Monoclinic Na4H2O2BrCl from first principles

This crystal was built from Na2HOBr (P21/m; itself a constructed crystal) by replacing 50% of the Br by Cl in an ordered pattern.

How was it computed?
Our DFT code relaxed the cell in r2SCAN, with our DFT code's soft PAW datasets, plane waves to 500 eV, Gaussian smearing of 0.02 eV. That geometry also served for the hybrid HSE06 (VASP).

Computing times, on virtual CPUs of a shared AMD EPYC server
Method | k-points | One run
r2SCAN (our DFT code) | 5×7×4 | 50 s on 1 CPU
r2SCAN+D4 (our DFT code) | 5×7×4 | 34 s on 1 CPU
mTASK (VASP) | 5×7×4 | not given
HSE06 (VASP) | 3×4×2 | not given
MN12-SX (VASP) | 3×4×2 | not given
HSE06+BSE (VASP) | 5×8×4 | not given
One run is the wall time to compute the 10-atom cell from scratch, at fixed geometry with those k-points, plus any analysis of its bands, orbitals and charges, which differs between methods. The time of a method with +BSE in its name includes its semilocal bands and screening, but not the run whose gap it borrows.

The formation energy's elemental references include the Br2 molecule.

Where are the atoms?
data_Na4H2O2BrCl
_symmetry_space_group_name_H-M 'Pm'
_symmetry_Int_Tables_number 6
_cell_length_a 6.129
_cell_length_b 3.697
_cell_length_c 7.34
_cell_angle_alpha 90
_cell_angle_beta 107.53
_cell_angle_gamma 90
loop_
_atom_site_label
_atom_site_fract_x
_atom_site_fract_y
_atom_site_fract_z
H1 0.6506 0.5 0.2869
H2 0.3542 0 0.7181
O1 0.8155 0.5 0.3266
O2 0.1892 0 0.6752
Na1 0.1923 0.5 0.4674
Na2 0.8062 0 0.5379
Na3 0.1838 0.5 0.875
Na4 0.7978 0 0.1135
Cl1 0.7002 0.5 0.8002
Br1 0.3101 0 0.1991

What does the calculation predict?
Band gap (eV): r2SCAN gives 4.37, HSE06 gives 5.04
Formation energy (eV/atom): r2SCAN gives −1.657
Volume per atom (Å³): r2SCAN gives 15.86
Mean static permittivity: r2SCAN gives 6.5

In r2SCAN the gap is direct; the valence edge is mainly Br p and O p. mTASK in the program VASP disagrees on the band gap, giving 7.97 eV. Local-orbital LDA in the program SIESTA disagrees on the volume per atom, giving 14.61 Å³. Excitons were added by the Bethe-Salpeter equation (HSE06+BSE, in VASP), on PBEsol bands moved rigidly to the gap of HSE06. In tests, such excitons' binding energies lay up to 35% above those of published calculations. The ions are held still. In a polar crystal their screening weakens the real binding, at times severalfold if it is well under 1 eV. The equation's k-mesh and limited bands can put its refractive index 5% off, or 10% near the absorption edge. HSE06's gap is often 1 to 3 eV too narrow in a wide-gap crystal, and about 1 eV in a thin film, which puts the excitons too low by as much, and an index up to 15% too high. In HSE06+BSE, the lowest direct exciton's binding energy is 0.81 eV, the lowest bright exciton's energy is 4.23 eV and the mean refractive index at 589 nm is 1.77. The binding energy counts from the smallest direct gap, and that exciton is bright. The cohesive energies that follow leave out zero-point motion and spin-orbit coupling. Auxiliary-field quantum Monte Carlo (AFQMC, in our DFT code with VASP) gives a cohesive energy of 3.42 ± 0.08 eV/atom at the r2SCAN geometry, while PBEsol gives 3.42, r2SCAN gives 3.33, Hartree-Fock gives 2.34 and the RPA on Hartree-Fock's orbitals gives 3.19.

What is known of its stability?
At 0 K, r2SCAN finds no imaginary vibration at the zone centre. Its r2SCAN energy of mixing from Na2HOBr and Na2HOCl in the P21/m structure is +3 meV/atom.